Relaxed structures: amorphous Ni58Fe25Al9Zr8

A learned potential made each cell by melting and quenching, and DFT then relaxed it at 0 K.

A cell of the glass, with its volume free (Al8Fe25Ni57Zr8), relaxed in r2SCAN:
98
Lattice="10.6125 0 0 0 10.6125 0 0 0 10.6125" pbc="T T T"
Ni 9.131 2.985 0.084
Al 0.837 9.922 0.178
Ni 8.198 8.973 0.252
Ni 9.974 5.211 0.407
Ni 1.537 6.019 0.474
Ni 5.016 0.959 0.725
Ni 7.145 4.75 0.678
Fe 4.999 3.395 0.764
Zr 4.499 6.239 0.978
Ni 3.863 8.69 1.009
Ni 2.869 4.142 1.117
Fe 7.174 2.287 1.182
Al 9.306 0.7 1.259
Ni 0.976 1.77 1.268
Ni 2.7 0.034 1.538
Al 8.193 6.705 1.5
Ni 1.646 8.091 1.596
Ni 6.097 8.296 1.822
Ni 0.787 4.042 2.111
Fe 9.737 8.627 2.099
Fe 7.008 10.521 2.061
Ni 3.296 2.2 2.328
Fe 9.057 4.168 2.289
Ni 10.509 6.442 2.533
Ni 0.532 10.349 2.527
Ni 5.505 2.052 2.919
Ni 6.801 4.067 3.018
Al 2.173 5.86 2.956
Fe 4.446 4.542 3.112
Ni 6.209 6.326 3.063
Ni 8.047 1.884 3.23
Ni 3.912 7.451 3.233
Zr 4.547 10.119 3.324
Fe 7.721 8.28 3.494
Zr 10.606 2.095 3.714
Ni 8.932 10.315 3.651
Ni 2.21 0.7 3.809
Ni 8.54 5.998 3.905
Al 1.709 8.718 3.917
Fe 2.512 3.55 4.206
Ni 0.11 4.689 4.336
Ni 9.936 8.018 4.643
Fe 8.46 3.693 4.69
Al 5.584 7.847 4.936
Fe 6.491 1.489 4.953
Ni 5.307 3.57 5.003
Ni 0.251 10.357 5.02
Ni 3.996 1.548 5.053
Ni 6.992 9.858 5.125
Ni 3.718 5.651 5.229
Ni 1.38 6.611 5.168
Fe 6.643 5.468 5.29
Ni 8.785 1.286 5.584
Ni 3.333 8.156 5.572
Ni 1.638 1.96 5.783
Ni 7.789 7.594 5.903
Ni 2.423 10.322 5.996
Ni 10.162 3.147 6.337
Fe 4.998 10.333 6.283
Fe 8.945 9.611 6.421
Zr 9.479 5.79 6.484
Ni 3.328 3.398 6.582
Fe 1.4 4.655 6.578
Fe 7.599 3.47 6.758
Ni 5.444 2.161 6.968
Ni 4.921 6.989 7.05
Fe 0.092 0.756 7.085
Zr 0.743 8.44 7.063
Al 5.174 4.624 7.197
Fe 7.235 0.681 7.327
Ni 2.58 6.718 7.337
Fe 3.347 1.153 7.606
Ni 7.056 6.017 7.65
Fe 3.564 9.074 7.756
Ni 8.989 1.915 8.101
Ni 1.545 2.634 8.142
Zr 6.643 8.738 8.081
Ni 8.976 7.739 8.294
Ni 10.068 4.004 8.589
Ni 1.585 10.502 8.594
Ni 0.47 6.213 8.701
Ni 5.376 0.582 8.826
Fe 9.534 10.011 8.941
Ni 4.337 2.95 8.951
Zr 2.845 4.956 9.109
Zr 6.866 3.045 9.226
Al 8.47 5.638 9.393
Ni 4.464 7.611 9.379
Ni 5.501 5.254 9.457
Fe 0.042 1.505 9.673
Fe 2.131 7.92 9.711
Ni 3.537 10.126 9.887
Fe 7.577 0.549 9.988
Ni 6.742 7.133 10.212
Fe 2.832 1.803 10.351
Ni 0.997 3.618 10.356
Fe 10.237 7.618 10.461
Ni 5.829 9.486 10.475

A cell of the glass, with its volume free (Al10Fe25Ni59Zr8), relaxed in r2SCAN:
102
Lattice="10.7554 0 0 0 10.7554 0 0 0 10.7554" pbc="T T T"
Fe 9.315 3.892 0.092
Fe 8.221 6.174 0.135
Ni 4.131 6.919 0.113
Fe 6.747 4.119 0.221
Ni 2.795 3.076 0.273
Ni 10.244 7.903 0.508
Ni 10.339 1.799 0.684
Ni 4.547 4.597 0.695
Ni 4.949 1.951 0.759
Ni 1.942 0.871 0.908
Zr 7.651 1.802 0.87
Ni 9.13 10.312 0.911
Ni 6.439 10.352 0.912
Ni 7.747 8.435 1.441
Ni 5.244 8.299 1.749
Ni 0.976 9.502 1.666
Al 4.038 10.518 1.674
Al 2.796 7.915 1.83
Al 2.255 5.111 1.877
Al 6.542 6.247 2.046
Ni 1.195 2.815 2.103
Ni 8.041 4.336 2.166
Fe 10.448 4.71 2.271
Ni 9.016 6.574 2.356
Ni 0.652 7.01 2.436
Ni 5.667 3.652 2.515
Ni 4.298 6.047 2.507
Al 3.511 2.322 2.641
Fe 9.705 8.801 2.73
Ni 9.538 2.566 2.833
Ni 5.805 1.246 2.906
Fe 10.546 0.459 2.981
Fe 8.113 0.251 3.052
Ni 2.148 0.408 3.245
Ni 6.104 9.747 3.42
Ni 3.761 9.117 3.635
Ni 7.634 7.946 3.785
Ni 3.119 4.22 3.967
Fe 7.437 2.871 4.057
Ni 1.004 5.322 4.225
Ni 2.897 6.776 4.207
Ni 5.331 7.497 4.2
Ni 7.863 5.537 4.265
Zr 1.262 8.852 4.293
Fe 0.916 2.702 4.394
Ni 4.868 2.529 4.742
Ni 9.674 4.149 4.7
Zr 5.446 5.019 4.694
Fe 9.901 6.875 4.694
Fe 9.356 1.655 5.034
Ni 6.785 0.662 5.06
Zr 8.971 9.681 5.21
Zr 3.748 0.299 5.316
Ni 0.777 0.459 5.415
Fe 5.854 9.152 5.817
Ni 2.723 2.76 5.911
Al 7.496 7.188 6.05
Ni 3.433 8.354 5.965
Al 2.943 5.36 6.239
Fe 1.104 6.969 6.245
Ni 6.528 2.612 6.407
Ni 0.713 4.276 6.355
Ni 5.073 6.682 6.606
Fe 8.8 3.354 6.813
Ni 7.077 4.968 6.774
Ni 9.514 5.678 6.88
Ni 8.287 1.03 7.094
Fe 0.13 2.057 7.125
Ni 4.725 4.065 7.079
Al 1.564 9.422 7.104
Fe 9.933 7.994 7.204
Fe 6.161 0.222 7.395
Ni 4.407 1.783 7.541
Ni 7.883 9.283 7.51
Fe 10.125 10.481 7.528
Ni 2.104 0.918 7.564
Fe 3.999 10.037 7.893
Fe 2.492 3.374 8.182
Ni 5.827 8.409 8.189
Fe 1.218 5.681 8.253
Ni 7.883 6.905 8.382
Ni 10.475 3.961 8.54
Zr 3.199 7.479 8.484
Fe 6.918 2.602 8.749
Ni 8.207 4.581 8.881
Zr 5.683 5.579 8.964
Ni 0.66 8.142 8.994
Ni 9.357 1.926 9.143
Ni 7.884 0.136 9.402
Ni 4.674 3.189 9.485
Fe 10.026 6.204 9.477
Ni 5.583 0.749 9.585
Ni 1.016 2.19 9.563
Al 3.225 0.981 9.716
Ni 3.056 5.095 9.699
Al 8.606 8.67 9.774
Zr 0.308 10.502 9.939
Fe 4.829 9.352 10.147
Ni 6.402 7.637 10.42
Ni 2.54 9.237 10.511
Fe 0.84 4.428 10.639
Ni 1.537 6.747 10.742

A cell of the glass, with its volume free (Al8Fe25Ni57Zr8), relaxed in r2SCAN:
98
Lattice="10.606 0 0 0 10.606 0 0 0 10.606" pbc="T T T"
Ni 6.297 10.221 0.018
Ni 1.548 9.901 0.076
Ni 7.997 8.551 0.25
Fe 4.036 9.536 0.533
Fe 6.565 1.963 0.61
Zr 0.154 4.283 0.831
Ni 9.385 6.65 0.833
Fe 7.89 4.35 1.091
Fe 5.378 4.796 1.058
Ni 1.257 6.934 1.13
Ni 4.293 2.719 1.191
Ni 0.397 1.193 1.318
Ni 2.865 5.192 1.319
Ni 6.837 6.593 1.409
Ni 2.859 0.693 1.539
Ni 8.797 2.099 1.505
Ni 4.223 7.17 1.473
Zr 10.224 9.356 1.52
Fe 6.009 8.742 1.853
Ni 7.795 10.339 1.97
Fe 2.126 2.872 2.062
Ni 2.275 8.847 2.061
Fe 5.258 0.467 2.267
Ni 6.12 2.97 2.661
Ni 9.396 5.329 3.041
Ni 0.01 2.836 3.051
Fe 1.235 5.177 3.134
Ni 0.271 7.39 3.162
Zr 8.232 7.784 3.212
Al 6.943 5.139 3.399
Fe 4.143 9.045 3.432
Ni 9.566 0.727 3.46
Ni 3.908 2.063 3.539
Zr 4.052 4.691 3.54
Ni 2.76 6.995 3.502
Ni 8.318 3.175 3.551
Ni 5.481 7.073 3.748
Zr 1.686 0.204 3.808
Fe 7.214 1.018 3.837
Ni 6.495 9.461 4.159
Ni 2.023 3.205 4.414
Ni 10.044 9.21 4.523
Al 4.721 0.391 4.93
Fe 5.982 2.639 5.042
Al 10.36 4.162 5.024
Ni 9.629 6.768 5.213
Fe 1.297 7.914 5.25
Ni 0.297 1.716 5.331
Ni 1.925 5.569 5.425
Ni 8.154 4.701 5.473
Ni 5.688 4.919 5.504
Fe 8.603 2.165 5.601
Fe 6.943 6.824 5.636
Al 3.942 6.871 5.754
Ni 3.226 9.294 5.832
Ni 2.688 1.314 6.012
Fe 8.15 8.749 6.07
Fe 3.893 3.471 6.151
Fe 5.557 8.921 6.21
Ni 9.389 0.077 6.274
Fe 6.901 0.392 6.363
Ni 1.033 10.123 6.365
Ni 1.428 3.541 6.626
Ni 6.945 2.991 7.132
Ni 10.207 8.479 7.227
Fe 4.793 1.28 7.28
Ni 9.475 3.507 7.425
Zr 0.042 5.871 7.397
Ni 1.975 7.529 7.503
Ni 5.284 5.669 7.631
Al 0.581 1.576 7.718
Al 7.705 5.257 7.694
Fe 2.897 5.094 7.812
Ni 6.704 7.594 7.894
Ni 4.229 7.742 8.034
Ni 8.673 1.342 8.063
Ni 2.954 2.443 8.211
Fe 8.019 9.547 8.417
Zr 2.654 10.053 8.358
Ni 5.407 9.779 8.451
Fe 6.574 1.198 8.858
Ni 0.889 3.742 8.883
Ni 8.757 7.234 8.989
Ni 10.369 10.335 8.99
Zr 5.25 3.602 9.051
Ni 7.834 3.226 9.501
Ni 9.379 5.001 9.51
Ni 1.593 5.861 9.646
Al 0.389 7.99 9.552
Ni 6.86 5.701 9.813
Ni 9.985 2.24 9.88
Ni 4.121 5.853 9.854
Fe 4.305 1.129 10
Ni 1.692 1.568 10.041
Ni 2.826 7.867 10.031
Al 5.626 7.792 10.071
Fe 2.782 3.686 10.236
Fe 8.535 0.479 10.402

A cell of the glass, with its volume free (Al10Fe25Ni59Zr8), relaxed in r2SCAN:
102
Lattice="10.7476 0 0 0 10.7476 0 0 0 10.7476" pbc="T T T"
Ni 0.853 2.579 0
Ni 5.715 6.532 0.172
Ni 10.123 6.788 0.489
Ni 5.11 2.285 0.646
Fe 6.931 4.018 0.554
Ni 6.839 10.556 0.71
Zr 8.015 8.367 0.895
Ni 4.533 4.592 0.967
Zr 1.363 5.02 1.076
Al 1.481 8.163 1.298
Ni 0.989 0.013 1.446
Ni 9.28 0.101 1.372
Ni 3.488 6.788 1.362
Ni 7.928 5.9 1.484
Al 7.547 1.784 1.571
Ni 5.406 8.639 1.571
Ni 3.243 9.936 1.739
Al 10.646 2.202 2.13
Zr 2.906 2.399 2.126
Ni 8.806 3.744 2.129
Ni 5.21 0.545 2.266
Ni 10.123 8.672 2.317
Fe 5.653 6.237 2.541
Fe 9.895 5.969 2.837
Ni 3.399 4.914 3.001
Zr 5.746 3.224 3.216
Ni 1.463 6.597 3.232
Ni 8.002 7.571 3.329
Zr 7.404 10.259 3.44
Ni 1.032 4.117 3.494
Fe 7.485 5.137 3.631
Ni 1.71 9.015 3.559
Fe 10.424 10.659 3.574
Ni 8.774 1.847 3.694
Fe 2.238 0.52 3.808
Al 3.638 7.378 3.811
Ni 4.836 9.472 3.762
Ni 9.538 4.079 4.408
Ni 4.552 1.024 4.502
Fe 10.401 7.943 4.461
Ni 0.39 2.005 4.578
Ni 2.924 2.985 4.615
Ni 4.97 5.318 4.809
Fe 2.561 5.292 5.168
Ni 0.313 5.73 5.161
Ni 8.707 6.297 5.226
Ni 6.991 1.705 5.343
Zr 6.231 7.447 5.358
Ni 8.485 8.762 5.491
Ni 8.971 0.314 5.583
Ni 5.083 3.083 5.646
Ni 0.539 9.866 5.608
Ni 1.741 7.625 5.714
Fe 7.323 4.22 5.786
Zr 3.328 9.598 5.813
Fe 6.268 10.329 5.998
Ni 2.368 1.3 6.126
Ni 9.075 2.65 6.212
Ni 1.02 3.564 6.414
Fe 3.903 6.585 6.723
Ni 4.6 1.033 6.867
Al 0.139 1.23 6.851
Al 9.77 4.829 6.87
Ni 10.108 7.36 6.871
Ni 5.706 4.998 7.171
Zr 3.462 3.663 7.441
Fe 1.521 6.012 7.454
Ni 7.919 6.271 7.53
Ni 6.286 2.531 7.574
Ni 5.086 8.81 7.567
Fe 7.476 8.883 7.6
Fe 9.73 9.814 7.566
Ni 1.472 10.249 7.826
Fe 8.379 1.182 7.943
Ni 2.805 8.075 8.151
Ni 6.186 0.074 8.458
Ni 1.828 1.941 8.462
Fe 5.731 6.831 8.504
Fe 3.672 10.404 8.532
Fe 10.282 2.965 8.585
Al 7.922 3.811 8.62
Fe 0.51 8.281 8.65
Fe 10.224 5.919 9.026
Ni 4.524 1.772 9.127
Fe 1.326 4.372 9.106
Ni 8.924 7.961 9.123
Ni 5.482 4.094 9.455
Al 0.058 0.52 9.649
Fe 3.641 5.727 9.554
Fe 8.364 10.375 9.671
Ni 6.319 8.773 9.782
Ni 6.864 1.875 9.853
Al 7.79 6.049 9.905
Ni 1.679 6.871 10.013
Ni 2.031 9.5 10.132
Ni 3.159 3.375 10.237
Fe 4.007 8.192 10.224
Al 2.599 0.975 10.502
Ni 9.134 2.083 10.517
Ni 9.604 4.393 10.67
Ni 10.364 9.175 10.653
Fe 4.726 10.497 10.678

A cell of the glass, with its volume free (Al8Fe25Ni57Zr8), relaxed in r2SCAN:
98
Lattice="10.6128 0 0 0 10.6128 0 0 0 10.6128" pbc="T T T"
Ni 7.24 5.97 0.018
Ni 9.525 6.968 0.173
Zr 6.961 3.31 0.309
Ni 3.326 0.874 0.476
Ni 4.249 3.405 0.578
Ni 0.618 4.933 0.554
Ni 9.774 9.364 0.643
Fe 1.991 2.877 0.656
Zr 1.282 7.594 0.737
Al 1.075 0.197 0.798
Ni 7.837 0.689 0.793
Zr 9.917 2.503 0.81
Fe 5.006 5.576 0.925
Ni 5.495 1.402 0.977
Ni 3.923 7.689 1.408
Ni 5.546 9.725 1.535
Ni 9.111 4.811 1.62
Ni 2.724 5.502 1.566
Ni 6.268 7.453 1.835
Ni 2.75 9.672 2.068
Fe 8.516 7.127 2.243
Ni 7.904 9.397 2.228
Ni 6.89 5.185 2.34
Ni 9.426 0.716 2.652
Ni 1.196 1.717 2.714
Ni 7.979 2.87 2.827
Ni 5.512 3.158 2.752
Fe 3.181 3.536 2.773
Al 0.806 4.206 2.812
Fe 6.731 0.773 2.936
Ni 0.097 6.424 2.914
Ni 2.415 7.44 3.233
Zr 0.051 9.216 3.185
Fe 4.598 5.838 3.272
Zr 3.743 1.083 3.59
Zr 4.771 8.684 3.703
Ni 8.742 4.862 3.981
Fe 9.99 2.64 4.231
Ni 6.878 7.041 4.202
Ni 2.252 9.552 4.384
Ni 6.431 4.642 4.545
Fe 7.686 9.283 4.48
Ni 2.407 5.504 4.591
Al 9.223 7.12 4.706
Ni 0.534 0.653 4.833
Fe 1.866 3.003 4.845
Ni 8.43 0.963 4.861
Fe 6.486 2.43 4.934
Fe 4.201 3.861 4.882
Ni 5.905 0.171 5.127
Ni 0.885 7.443 5.135
Fe 0.066 4.987 5.196
Fe 5.067 6.298 5.613
Ni 9.742 9.331 5.737
Fe 3.084 7.743 5.894
Ni 3.767 10.09 6.05
Ni 8.596 3.318 6.121
Ni 4.488 1.896 6.218
Fe 5.702 8.56 6.196
Fe 7.76 5.595 6.253
Ni 7.937 7.908 6.541
Ni 2.108 1.324 6.644
Ni 1.367 9.573 6.601
Ni 0.478 3.212 6.73
Ni 7.673 10.318 6.75
Fe 5.533 4.117 6.914
Ni 1.44 5.643 6.963
Zr 10.01 0.962 7.219
Ni 2.895 3.62 7.169
Ni 6.841 2.085 7.297
Al 10.342 7.461 7.278
Ni 9.704 4.959 7.511
Fe 5.458 0.083 7.552
Al 3.649 5.952 7.599
Ni 6.057 6.54 7.822
Ni 4.286 8.424 8.141
Ni 2.003 7.796 8.2
Fe 7.338 4.452 8.349
Fe 2.988 10.455 8.288
Fe 6.688 8.775 8.408
Ni 9.046 9.193 8.451
Ni 8.36 6.792 8.648
Ni 8.821 2.698 8.785
Zr 4.329 2.238 8.884
Al 7.483 0.594 9.078
Ni 0.538 3.597 9.059
Ni 0.593 6.104 9.126
Al 0.707 9.566 9.071
Ni 1.522 1.446 9.254
Fe 5.139 4.918 9.308
Fe 2.586 4.555 9.577
Ni 9.766 0.596 9.801
Fe 9.245 4.825 9.839
Ni 3.306 6.706 9.89
Al 5.116 10.13 9.937
Ni 5.457 7.598 10.122
Ni 2.936 9.15 10.247
Fe 7.608 8.59 10.604

A cell of the glass, with its volume free (Al10Fe25Ni59Zr8), relaxed in r2SCAN:
102
Lattice="10.7488 0 0 0 10.7488 0 0 0 10.7488" pbc="T T T"
Ni 6.661 4.713 0.251
Zr 2.276 6.569 0.277
Ni 9.011 9.068 0.287
Al 10.035 2.645 0.371
Ni 4.232 4.582 0.423
Al 5.284 6.744 0.689
Ni 4.684 9.147 0.807
Ni 3.358 2.282 0.922
Ni 10.058 6.837 0.956
Fe 8.752 4.816 1.139
Ni 0.925 8.656 1.082
Ni 8.542 0.704 1.206
Ni 7.67 7.135 1.48
Ni 10.725 0.054 1.554
Fe 5.46 0.899 1.655
Ni 7.329 2.768 1.666
Zr 2.681 10.641 1.676
Ni 1.091 2.274 1.767
Ni 7.068 9.453 1.782
Ni 0.209 4.728 1.991
Al 2.521 4.13 2.174
Ni 4.969 3.187 2.392
Ni 9.521 8.624 2.49
Ni 4.027 5.826 2.564
Al 0.693 7.006 2.926
Ni 5.681 7.598 2.888
Zr 6.615 5.103 2.977
Fe 3.224 8.096 3.017
Fe 7.284 0.673 3.188
Zr 9.383 2.746 3.232
Fe 5.147 9.854 3.188
Ni 3.041 1.859 3.274
Fe 9.034 6.167 3.299
Ni 1.005 9.376 3.364
Al 0.859 0.943 3.718
Ni 9.435 10.524 3.848
Ni 1.22 3.234 4.037
Ni 6.724 2.793 4.096
Al 7.698 8.4 4.074
Ni 2.09 5.621 4.177
Ni 4.91 1.132 4.251
Fe 3.008 10.225 4.506
Zr 4.06 3.891 4.696
Fe 10.531 4.976 4.69
Ni 4.216 6.576 4.793
Ni 10.313 8.166 4.792
Ni 5.271 8.54 5.071
Ni 6.663 6.424 5.207
Ni 6.735 10.377 5.157
Fe 8.379 4.215 5.329
Fe 2.01 8.029 5.279
Ni 8.387 1.399 5.445
Fe 0.345 10.416 5.706
Fe 2.428 1.547 5.833
Fe 8.948 6.707 5.859
Al 10.544 2.308 6.091
Ni 8.73 9.461 6.104
Al 6.011 1.784 6.186
Ni 6.214 4.048 6.171
Ni 1.565 4.06 6.184
Ni 0.613 6.413 6.335
Fe 4.609 10.433 6.398
Fe 2.916 5.868 6.588
Ni 2.342 9.76 6.896
Ni 5.163 5.874 7.05
Ni 4.011 8.042 6.996
Fe 3.864 3.41 7.218
Ni 10.008 4.413 7.219
Fe 0.029 8.725 7.277
Fe 7.647 5.456 7.426
Zr 6.672 8.19 7.389
Ni 7.113 0.014 7.467
Ni 9.391 0.486 7.53
Fe 8.116 2.689 7.509
Ni 0.918 0.633 7.886
Ni 3.309 0.966 8.026
Fe 1.596 2.869 8.162
Fe 9.851 6.566 8.162
Fe 2.05 7.452 8.152
Ni 1.324 5.217 8.402
Ni 5.584 1.587 8.47
Ni 8.76 9.069 8.617
Al 5.99 3.903 8.704
Ni 4.917 9.801 8.673
Ni 10.121 2.443 8.786
Ni 3.707 5.291 8.917
Ni 6.102 6.196 9.193
Ni 8.545 4.442 9.285
Ni 4.177 7.67 9.443
Fe 3.65 2.867 9.462
Zr 2.263 9.645 9.55
Ni 0.067 8.078 9.703
Al 10.157 0.09 9.852
Ni 7.868 2.38 10.034
Fe 8.363 6.805 9.956
Zr 6.952 0.023 10.09
Fe 10.549 5.197 10.12
Ni 1.526 1.404 10.211
Ni 6.61 8.35 10.174
Ni 4.191 0.567 10.315
Ni 1.73 3.888 10.556
Ni 5.594 2.562 10.747
